Relaxed structures: F-43m AlAs(110) on Pm-3m BaSnO3(100)

3 cells of AlAs(110) on 4 of BaSnO3(100), with [001] along [011]; the film is strained by +2.9% and −3.0% in the plane and −0.4% along its normal. The learned potential PET-MAD placed the film on the substrate, for up to three pairs of terminations. DFT then relaxed up to 6 Å on each side of the interface, with the rest of the substrate held and the rest of the film rigid, and the same atoms of each slab alone.

The interface (27 Al, 27 As, 20 Ba, 60 O and 20 Sn atoms), relaxed in r2SCAN+rVV10:
154
Lattice="4.1233 4.1233 0 -8.2465 8.2465 0 0 0 50.4" pbc="T T F"
O 2.059 2.06 6.74
O -2.065 6.183 6.74
O 2.059 6.183 6.74
O -2.065 10.307 6.74
Ba -4.122 4.122 6.864
Ba 0.001 4.122 6.864
Ba -8.245 8.245 6.864
Ba -4.122 8.245 6.864
O 0 2.06 8.8
Sn 2.06 2.059 8.779
O -2.061 4.122 8.801
O 2.062 4.122 8.801
O -4.123 6.183 8.8
Sn -2.063 6.183 8.779
O 0 6.183 8.8
Sn 2.061 6.183 8.779
O -6.184 8.245 8.801
O -2.061 8.245 8.801
O -4.123 10.306 8.8
Sn -2.063 10.306 8.779
O -2.063 2.062 10.85
O 2.061 2.062 10.85
O -6.186 6.185 10.85
O -2.063 6.185 10.85
Ba -0.003 4.12 10.879
Ba 4.121 4.12 10.879
Ba -4.126 8.244 10.879
Ba -0.002 8.244 10.879
Sn -2.062 2.062 12.913
O 0 2.062 12.913
Sn 2.062 2.062 12.913
O -2.062 4.123 12.913
O 2.062 4.123 12.913
Sn -6.185 6.185 12.913
O -4.123 6.185 12.913
Sn -2.062 6.185 12.913
O 0 6.185 12.913
O -6.185 8.246 12.913
O -2.062 8.246 12.913
O -4.123 10.308 12.913
Ba 0 0 14.975
O -2.062 2.062 14.975
O 2.062 2.062 14.975
Ba -4.123 4.123 14.975
Ba 0 4.123 14.975
O -6.185 6.185 14.975
O -2.062 6.185 14.975
Ba -4.123 8.246 14.975
Sn -2.062 2.062 17.036
O 0 2.062 17.036
Sn 2.062 2.062 17.036
O -2.062 4.123 17.036
O 2.062 4.123 17.036
Sn -6.185 6.185 17.036
O -4.123 6.185 17.036
Sn -2.062 6.185 17.036
O 0 6.185 17.036
O -6.185 8.246 17.036
O -2.062 8.246 17.036
O -4.123 10.308 17.036
Ba 0 0 19.098
O -2.062 2.062 19.098
O 2.062 2.062 19.098
Ba -4.123 4.123 19.098
Ba 0 4.123 19.098
O -6.185 6.185 19.098
O -2.062 6.185 19.098
Ba -4.123 8.246 19.098
O 2.062 4.109 21.037
O -0.014 6.185 21.037
Sn 2.048 6.171 21.117
O -2.059 8.252 21.107
O -4.117 10.311 21.107
O 0.007 2.049 21.209
O -2.074 4.131 21.209
Sn -2.051 6.202 21.169
Sn -6.168 10.318 21.169
Sn -2.069 10.301 21.209
O -4.118 6.198 21.252
O -6.171 8.251 21.252
Ba 0.005 4.128 23.073
O 1.848 5.971 23.104
Ba -4.095 8.275 23.244
Ba -0.06 8.281 23.186
Ba -4.089 12.31 23.186
O 2.238 2.279 23.285
O -1.844 6.361 23.285
O -2.222 10.147 23.335
O -0.071 2.076 24.756
O -2.047 4.051 24.755
O -4.071 6.194 24.864
O -6.176 8.298 24.864
Sn -2.01 2.113 25.056
Sn 1.858 2.012 25.307
Sn -2.111 5.981 25.307
Sn -6.002 6.367 25.516
O 1.928 4.288 25.66
O 0.165 6.05 25.66
O -1.901 8.361 25.953
O -4.007 10.467 25.953
Al 0.631 4.753 26.975
Al -2.24 7.753 27.603
Al -4.616 10.128 27.603
As -4.696 7.672 27.683
As 1.242 2.472 27.807
As -1.65 5.363 27.806
As 1.642 5.764 29.209
Al -0.086 1.246 29.45
Al -2.876 4.035 29.45
As -1.13 8.595 29.59
As -3.773 11.238 29.59
Al -5.515 6.853 29.748
As 0.916 2.341 31.449
Al 0.668 4.789 31.356
As -1.779 5.038 31.449
Al -2.095 7.451 31.512
Al -4.917 10.273 31.512
As -4.469 7.899 31.625
Al -0.057 1.316 33.475
Al -2.806 4.064 33.475
As 1.647 5.768 33.475
Al -5.555 6.813 33.475
As -1.102 8.517 33.475
As -3.851 11.266 33.475
As 0.96 2.332 35.47
Al 0.63 4.752 35.47
As -1.789 5.081 35.47
Al -2.119 7.5 35.47
As -4.538 7.83 35.47
Al -4.868 10.249 35.47
Al -0.057 1.316 37.465
Al -2.806 4.064 37.465
As 1.647 5.768 37.465
Al -5.555 6.813 37.465
As -1.102 8.517 37.465
As -3.851 11.266 37.465
Al 0.62 4.739 39.438
Al -2.129 7.488 39.438
Al -4.878 10.236 39.438
As 0.94 2.31 39.475
As -1.808 5.059 39.475
As -4.557 7.808 39.475
As 1.656 5.772 41.43
As -1.093 8.521 41.43
As -3.842 11.269 41.43
Al -0.042 1.323 41.544
Al -2.791 4.072 41.544
Al -5.54 6.821 41.544
Al 0.319 4.444 42.952
Al -2.43 7.193 42.952
Al -5.179 9.942 42.952
As 0.845 2.219 43.648
As -1.903 4.968 43.648
As -4.652 7.717 43.648

The strained slab of F-43m AlAs(110) alone (27 Al and 27 As atoms), relaxed in r2SCAN+rVV10:
54
Lattice="4.1233 4.1233 0 -8.2465 8.2465 0 0 0 30.24" pbc="T T F"
As 0.858 2.231 6.934
As -1.891 4.979 6.934
As -4.64 7.728 6.934
Al 0.337 4.459 7.633
Al -2.412 7.208 7.633
Al -5.161 9.957 7.633
Al -0.032 1.34 9.046
Al -2.781 4.088 9.046
Al -5.53 6.837 9.046
As 1.668 5.789 9.152
As -1.081 8.538 9.152
As -3.829 11.287 9.152
As 0.955 2.328 11.108
As -1.794 5.077 11.108
As -4.543 7.826 11.108
Al 0.636 4.758 11.15
Al -2.113 7.507 11.15
Al -4.862 10.255 11.15
Al -0.044 1.331 13.124
Al -2.793 4.079 13.124
As 1.66 5.783 13.124
Al -5.542 6.828 13.124
As -1.089 8.532 13.124
As -3.838 11.281 13.124
As 0.973 2.347 15.118
Al 0.643 4.767 15.119
As -1.776 5.096 15.118
Al -2.106 7.515 15.119
As -4.525 7.845 15.118
Al -4.855 10.264 15.119
Al -0.044 1.331 17.113
Al -2.793 4.079 17.113
As 1.66 5.783 17.113
Al -5.542 6.828 17.113
As -1.089 8.532 17.113
As -3.838 11.281 17.113
As 0.954 2.325 19.124
Al 0.633 4.754 19.086
As -1.795 5.074 19.124
Al -2.116 7.503 19.086
As -4.544 7.823 19.124
Al -4.865 10.251 19.086
As 1.669 5.787 21.078
As -1.079 8.535 21.078
As -3.828 11.284 21.078
Al -0.029 1.338 21.192
Al -2.778 4.087 21.192
Al -5.527 6.836 21.192
Al 0.332 4.459 22.6
Al -2.417 7.208 22.6
Al -5.165 9.957 22.6
As 0.859 2.234 23.297
As -1.89 4.983 23.297
As -4.639 7.732 23.297

The interface (27 Al, 27 As, 20 Ba, 60 O and 20 Sn atoms), relaxed in r2SCAN+rVV10:
154
Lattice="4.1233 4.1233 0 -8.2465 8.2465 0 0 0 51.2" pbc="T T F"
O -0.001 2.059 6.715
Sn 2.06 2.06 6.734
O -2.059 4.122 6.715
O 2.064 4.122 6.715
O -4.124 6.182 6.715
Sn -2.063 6.184 6.734
O -0.001 6.182 6.715
Sn 2.06 6.184 6.734
O -6.182 8.245 6.715
O -2.059 8.245 6.715
O -4.124 10.306 6.715
Sn -2.063 10.307 6.734
Ba -0.002 4.12 8.707
Ba -4.125 8.243 8.707
Ba -0.002 8.243 8.707
Ba -4.125 12.366 8.707
O 2.062 2.061 8.76
O -2.062 6.184 8.76
O 2.062 6.184 8.76
O -2.062 10.307 8.76
O 0.001 2.061 10.816
O -2.059 4.122 10.817
O 2.064 4.122 10.817
O -4.122 6.184 10.816
Sn -2.061 6.183 10.822
O 0.001 6.184 10.816
Sn 2.062 6.183 10.822
O -6.183 8.245 10.817
O -2.059 8.245 10.817
Sn -6.184 10.306 10.822
O -4.123 10.308 10.816
Sn -2.061 10.306 10.822
Ba 0 0 12.877
O -2.062 2.062 12.877
O 2.062 2.062 12.877
Ba -4.123 4.123 12.877
Ba 0 4.123 12.877
O -6.185 6.185 12.877
O -2.062 6.185 12.877
Ba -4.123 8.246 12.877
Sn -2.062 2.062 14.938
O 0 2.062 14.938
Sn 2.062 2.062 14.938
O -2.062 4.123 14.938
O 2.062 4.123 14.938
Sn -6.185 6.185 14.938
O -4.123 6.185 14.938
Sn -2.062 6.185 14.938
O 0 6.185 14.938
O -6.185 8.246 14.938
O -2.062 8.246 14.938
O -4.123 10.308 14.938
Ba 0 0 17
O -2.062 2.062 17
O 2.062 2.062 17
Ba -4.123 4.123 17
Ba 0 4.123 17
O -6.185 6.185 17
O -2.062 6.185 17
Ba -4.123 8.246 17
Sn -2.062 2.062 19.061
O 0 2.062 19.061
Sn 2.062 2.062 19.061
O -2.062 4.123 19.061
O 2.062 4.123 19.061
Sn -6.185 6.185 19.061
O -4.123 6.185 19.061
Sn -2.062 6.185 19.061
O 0 6.185 19.061
O -6.185 8.246 19.061
O -2.062 8.246 19.061
O -4.123 10.308 19.061
Ba -4.088 4.095 21.114
Ba 0.016 4.119 21.137
Ba 4.089 4.153 21.124
O 2.05 6.163 21.091
O -2.106 6.279 21.139
Ba -4.125 8.248 21.111
O -2.103 10.316 21.096
O -6.084 10.238 21.17
O 0.01 2.033 23.05
O -2.055 4.131 23.04
O 2.08 4.123 23.143
Sn -6.182 6.191 23.089
O 0.01 6.201 23.115
Sn -2.048 2.075 23.168
O -4.171 6.195 23.231
Sn -2.05 6.186 23.203
O -2.055 8.314 23.337
Sn -6.184 10.297 23.265
O -6.16 8.181 23.375
O -4.055 10.32 23.417
O -1.994 2.117 25.179
O 1.896 2.118 25.237
Ba -4.015 4.103 25.217
Ba 0 4.152 25.205
O -2.06 6.096 25.175
Ba 3.989 4.241 25.259
Ba -4.042 8.133 25.421
O -5.411 6.196 26.388
Al -5.778 5.806 28.036
As -1.327 7.468 28.185
As -4.089 10.246 28.174
As 1.465 4.735 28.263
Al 0.86 6.959 28.912
Al 3.658 4.147 28.997
As -4.702 6.832 30.134
Al -2.279 6.618 30.25
Al -4.915 9.251 30.242
Al 0.5 3.785 30.313
As 0.903 1.387 30.398
As -1.901 4.184 30.361
Al -5.644 5.889 32.235
Al -2.947 3.116 32.336
As 1.525 4.815 32.31
As -1.245 7.573 32.292
As -3.96 10.285 32.287
Al -0.177 0.333 32.354
As 0.845 1.382 34.296
Al 0.515 3.802 34.297
As -1.904 4.131 34.296
Al -2.234 6.551 34.297
As -4.653 6.88 34.296
Al -4.982 9.299 34.297
Al -0.172 0.366 36.291
Al -2.921 3.115 36.291
As 1.532 4.818 36.291
Al -5.67 5.863 36.291
As -1.216 7.567 36.291
As -3.965 10.316 36.291
As 0.845 1.382 38.286
Al 0.515 3.802 38.286
As -1.904 4.131 38.286
Al -2.234 6.551 38.286
As -4.653 6.88 38.286
Al -4.982 9.299 38.286
Al -0.182 0.353 40.259
Al -2.931 3.102 40.259
As 1.513 4.796 40.297
Al -5.68 5.85 40.259
As -1.236 7.545 40.297
As -3.985 10.294 40.297
As 0.854 1.385 42.251
As -1.895 4.134 42.251
As -4.643 6.883 42.251
Al 0.531 3.809 42.365
Al -2.218 6.558 42.365
Al -4.967 9.307 42.365
Al 3.64 4.181 43.773
Al 0.892 6.93 43.773
Al -1.857 9.679 43.773
As 1.418 4.705 44.469
As -1.331 7.454 44.469
As -4.08 10.203 44.469
